Relaxed surfaces of Ca3B2O6 (R-3c)

Miller indices refer to the conventional cell with roughly a = 8.6 Å, c = 11.8 Å. A slab's termination, or an adsorbate's site, needn't be the most stable one. Unless it was free, the lattice is the bulk crystal's, which may come from another functional.

A (01-15) slab (20 B, 30 Ca and 60 O atoms), relaxed in r2SCAN:
110
Lattice="8.6238 0 0 4.3119 13.0514 0 0 0 26.7364" pbc="T T F"
O 4.991 6.374 7.52
Ca 6.936 5.202 7.672
B 4.303 5.249 7.944
O 2.967 5.03 7.98
O 5.139 4.178 8.365
O 5.322 1.286 8.547
Ca 3.394 2.695 8.527
O 7.759 9.139 8.62
Ca 5.769 8.091 8.731
O 3.097 0.392 8.788
B 4.468 0.24 8.866
O 7.754 6.802 9.037
B 8.497 8.042 8.963
O 8.062 4.022 9.118
O 9.818 7.963 9.262
Ca 7.091 0.009 9.395
Ca 9.954 5.621 9.442
O 9.309 12.112 9.363
Ca 7.251 11.126 9.567
B 8.807 2.999 9.66
O 5.037 12.137 9.741
O 1.543 3.146 9.812
O 8.179 1.864 10.114
O 5.095 9.786 10.141
B 4.407 10.99 10.127
Ca 6.026 3.023 10.228
O 11.696 10.986 10.437
O 5.061 7.175 10.639
Ca 2.893 8.633 10.578
Ca 1.689 0.921 10.773
O 3.861 2.218 10.938
B 4.294 6.081 10.982
O 2.921 6.21 11.024
O 5.826 0.947 11.433
B 4.444 1.074 11.443
O 4.904 4.903 11.351
Ca 7.043 6.059 11.378
O 7.831 10.213 11.691
Ca 9.847 11.57 11.72
O 3.66 0.033 11.875
O 9.189 5.121 11.853
Ca 2.75 3.961 11.981
B 8.597 9.106 12.012
O 9.97 9.215 12.141
O 7.23 3.829 12.292
B 8.61 3.964 12.34
O 7.995 7.898 12.299
Ca 5.827 8.986 12.393
O 0.764 0.05 12.783
O 9.387 2.928 12.804
Ca 7.476 1.477 12.936
Ca 10.168 6.961 13.083
B 4.305 12.011 13.14
O 3.703 8.118 13.259
O 11.554 12.134 13.272
O 5.693 6.804 13.465
O 4.921 10.82 13.477
B 4.319 6.927 13.596
Ca 7.079 11.977 13.654
Ca 5.46 4.409 13.8
O 3.549 2.958 13.933
O 3.548 5.836 13.953
Ca 11.421 9.952 14.344
B 4.326 1.923 14.397
O 5.706 2.058 14.444
O 9.253 11.04 14.437
O 7.277 9.723 14.596
B 8.651 9.832 14.724
Ca 1.562 1.925 14.756
O 3.746 0.765 14.883
O 9.276 5.853 14.861
Ca 7.401 7.368 15.016
O 9.416 8.725 15.046
B 8.491 4.813 15.293
O 7.11 4.94 15.303
O 8.032 0.984 15.386
Ca 10.204 12.879 15.359
O 5.703 12.728 15.712
O 9.074 3.669 15.799
B 4.33 12.857 15.754
Ca 2.623 4.966 15.963
O 12.187 11.763 16.098
Ca 5.731 10.305 16.159
O 5.552 7.952 16.3
Ca 6.909 2.863 16.509
O 4.756 4.022 16.622
B 4.216 7.948 16.61
O 3.528 9.152 16.595
O 2.769 2.741 16.925
O 3.587 6.801 16.996
B 4.129 2.888 17.076
Ca 9.996 7.812 17.169
Ca 2.982 0.265 17.295
Ca 5.845 5.878 17.341
O 7.939 6.826 17.374
O 7.43 10.975 17.475
O 4.873 1.865 17.618
O 9.494 12.136 17.7
B 8.75 10.896 17.774
O 9.839 5.494 17.948
B 8.468 5.647 17.871
Ca 11.479 10.847 18.006
O 9.489 9.799 18.116
Ca 9.541 3.192 18.209
O 7.614 4.6 18.19
O 7.797 1.709 18.371
B 8.633 0.637 18.793
O 1.345 0.857 18.756
Ca 6 0.684 19.065
O 12.256 12.564 19.216
